Relaxed crystal structures

Fe5Rh4Ge (C2/m), relaxed in r2SCAN:
{"group": "C2/m", "cell": {"a": 12.569, "b": 4.186, "c": 5.204, "beta": 106.29}, "sites": [["Fe", "2a", 0, 0, 0], ["Fe", "4i", 0.196, 0, 0.2928], ["Fe", "4i", 0.4023, 0, 0.0907], ["Rh", "4i", 0.2002, 0, 0.8001], ["Rh", "4i", 0.4005, 0, 0.5937], ["Ge", "2c", 0, 0, 0.5]]}
